Relaxed point defects in DyPt2In (P63/mmc)

Each is one defect in a periodic cell, named by the atoms that it adds and removes. Nearby atoms may have rearranged, and its site needn't be the most stable one. Unless it was free, the lattice is the bulk crystal's, which may come from another functional.

One In vacancy (Dy14In13Pt28), relaxed in PBEsol:
55
Lattice="-4.5231 0 8.873 -6.7846 -3.9171 -8.873 9.0462 -7.8342 0" pbc="T T T"
Dy -4.555 -5.201 -6.66
Pt 0.013 -10.45 -5.25
Pt -2.263 -6.537 -5.231
Pt -4.529 -2.614 -5.241
In 0.007 -7.835 -4.436
In -6.78 -3.917 -4.376
In -2.267 -3.923 -4.429
Pt -2.26 -9.15 -3.634
Pt 2.269 -9.137 -3.635
Pt -4.52 -5.228 -3.61
Pt -0.007 -5.223 -3.628
Dy -0.039 -10.465 -2.205
Dy -2.265 -6.579 -2.193
Dy -6.824 -6.506 -2.192
Dy 2.262 -6.528 -2.223
Dy -4.479 -2.59 -2.193
Dy 0 -2.57 -2.202
Pt -2.259 -9.253 -0.778
Pt 2.294 -9.129 -0.822
Pt -0.01 -5.259 -0.819
Pt -9.144 -5.171 -0.769
Pt -4.522 -5.224 -0.788
Pt 4.497 -5.2 -0.826
Pt -2.17 -1.246 -0.778
In -4.5 -7.863 -0.015
In -0.013 -7.872 0.014
In 4.559 -7.827 0.014
In -6.821 -3.925 -0.014
In -2.249 -3.879 -0.014
In 2.238 -3.888 0.015
Pt -0.091 -10.505 0.778
Pt -6.758 -6.551 0.826
Pt 6.883 -6.581 0.769
Pt -2.252 -6.492 0.819
Pt 2.26 -6.527 0.788
Pt -4.556 -2.622 0.822
Pt -0.002 -2.498 0.778
Dy -2.261 -9.181 2.202
Dy 2.218 -9.161 2.193
Dy -4.524 -5.224 2.223
Dy 0.004 -5.172 2.193
Dy 4.562 -5.245 2.192
Dy -2.223 -1.287 2.205
Pt -2.255 -6.528 3.628
Pt 2.259 -6.523 3.61
Pt -4.531 -2.614 3.635
Pt -0.001 -2.601 3.634
In 0.005 -7.828 4.429
In 4.519 -7.834 4.376
In -2.268 -3.916 4.436
In 2.262 -3.917 4.437
Pt 2.267 -9.137 5.241
Pt 0.002 -5.215 5.231
Pt -2.275 -1.301 5.25
Dy 2.294 -6.55 6.66
